Relaxed structures: Ru6Al5P

Films of Ru6Al5P with (001) faces were cut to different thicknesses. Each has the bulk's composition, and bare surfaces. Indices refer to the conventional cell of the ordered crystal (Immm). The in-plane lattice was held at the bulk's, and all atoms relaxed.

The (001) surface of Ru6Al5P (Immm), 6.3 Å film, relaxed in r2SCAN:
12
Lattice="5.9394 0 0 0 4.1818 0 0 0 17.4388" pbc="T T F"
Al 0 2.091 6.478
Al 2.97 2.091 6.677
Ru 1.432 0 6.758
Ru 4.507 0 6.758
P 0 0 8.719
Al 2.97 0 8.719
Ru 1.389 2.091 8.719
Ru 4.55 2.091 8.719
Ru 1.432 0 10.681
Ru 4.507 0 10.681
Al 2.97 2.091 10.762
Al 0 2.091 10.961

The (001) surface of Ru6Al5P (Immm), 6.3 Å film, relaxed in PBEsol:
12
Lattice="5.9311 0 0 0 4.1702 0 0 0 17.4388" pbc="T T F"
Al 0 2.085 6.433
Al 2.966 2.085 6.654
Ru 1.425 0 6.78
Ru 4.506 0 6.78
P 0 0 8.719
Al 2.966 0 8.719
Ru 1.376 2.085 8.719
Ru 4.555 2.085 8.719
Ru 1.425 0 10.659
Ru 4.506 0 10.659
Al 2.966 2.085 10.784
Al 0 2.085 11.005

The (001) surface of Ru6Al5P (Immm), 12.5 Å film, relaxed in r2SCAN:
24
Lattice="5.9394 0 0 0 4.1818 0 0 0 23.6995" pbc="T T F"
Al 0 2.091 6.482
Ru 1.445 0 6.73
Ru 4.494 0 6.73
Al 2.97 2.091 6.689
P 0 0 8.664
Al 2.97 0 8.711
Ru 1.385 2.091 8.743
Ru 4.554 2.091 8.743
Ru 1.436 0 10.711
Ru 4.504 0 10.711
Al 2.97 2.091 10.794
Al 0 2.091 10.948
Al 2.97 0 12.751
Al 0 0 12.905
Ru 1.534 2.091 12.988
Ru 4.406 2.091 12.988
Ru 1.584 0 14.956
Ru 4.355 0 14.956
Al 0 2.091 14.989
P 2.97 2.091 15.035
Al 0 0 17.01
Ru 1.525 2.091 16.969
Ru 4.415 2.091 16.969
Al 2.97 0 17.218

The (001) surface of Ru6Al5P (Immm), 12.5 Å film, relaxed in PBEsol:
24
Lattice="5.9311 0 0 0 4.1702 0 0 0 23.6995" pbc="T T F"
Al 0 2.085 6.445
Al 2.966 2.085 6.663
Ru 1.438 0 6.764
Ru 4.493 0 6.764
P 0 0 8.691
Al 2.966 0 8.728
Ru 1.376 2.085 8.746
Ru 4.555 2.085 8.746
Ru 1.434 0 10.717
Ru 4.497 0 10.717
Al 2.966 2.085 10.792
Al 0 2.085 10.943
Al 2.966 0 12.756
Al 0 0 12.908
Ru 1.531 2.085 12.982
Ru 4.4 2.085 12.982
Ru 1.59 0 14.954
Ru 4.342 0 14.954
Al 0 2.085 14.971
P 2.966 2.085 15.008
Ru 1.527 2.085 16.935
Ru 4.404 2.085 16.935
Al 0 0 17.036
Al 2.966 0 17.255

The (001) surface of Ru6Al5P (Immm), 18.8 Å film, relaxed in r2SCAN:
36
Lattice="5.9394 0 0 0 4.1818 0 0 0 29.9603" pbc="T T F"
Al 0 2.091 6.471
Ru 1.444 0 6.722
Ru 4.495 0 6.722
Al 2.97 2.091 6.679
P 0 0 8.66
Al 2.97 0 8.706
Ru 1.386 2.091 8.734
Ru 4.554 2.091 8.734
Ru 1.435 0 10.706
Ru 4.504 0 10.706
Al 2.97 2.091 10.785
Al 0 2.091 10.932
Al 2.97 0 12.745
Al 0 0 12.91
Ru 1.53 2.091 12.97
Ru 4.409 2.091 12.97
Ru 1.591 0 14.98
Ru 4.348 0 14.98
Al 0 2.091 14.98
P 2.97 2.091 14.98
Ru 1.53 2.091 16.99
Ru 4.409 2.091 16.99
Al 0 0 17.05
Al 2.97 0 17.216
Al 0 2.091 19.028
Al 2.97 2.091 19.175
Ru 1.435 0 19.254
Ru 4.504 0 19.254
Ru 1.386 2.091 21.227
Ru 4.554 2.091 21.227
P 0 0 21.3
Al 2.97 0 21.255
Ru 1.444 0 23.238
Ru 4.495 0 23.238
Al 2.97 2.091 23.281
Al 0 2.091 23.489

The (001) surface of Ru6Al5P (Immm), 18.8 Å film, relaxed in PBEsol:
36
Lattice="5.9311 0 0 0 4.1702 0 0 0 29.9603" pbc="T T F"
Al 0 2.085 6.44
Al 2.966 2.085 6.659
Ru 1.437 0 6.764
Ru 4.495 0 6.764
P 0 0 8.695
Al 2.966 0 8.73
Ru 1.377 2.085 8.743
Ru 4.554 2.085 8.743
Ru 1.433 0 10.718
Ru 4.499 0 10.718
Al 2.966 2.085 10.792
Al 0 2.085 10.938
Al 2.966 0 12.757
Al 0 0 12.917
Ru 1.529 2.085 12.975
Ru 4.402 2.085 12.975
Ru 1.591 0 14.98
Ru 4.34 0 14.98
Al 0 2.085 14.98
P 2.966 2.085 14.98
Al 0 0 17.043
Ru 1.529 2.085 16.986
Ru 4.402 2.085 16.986
Al 2.966 0 17.203
Al 0 2.085 19.022
Ru 1.433 0 19.242
Ru 4.499 0 19.242
Al 2.966 2.085 19.168
Al 2.966 0 21.23
Ru 1.377 2.085 21.218
Ru 4.554 2.085 21.218
P 0 0 21.266
Ru 1.437 0 23.196
Ru 4.495 0 23.196
Al 2.966 2.085 23.301
Al 0 2.085 23.52
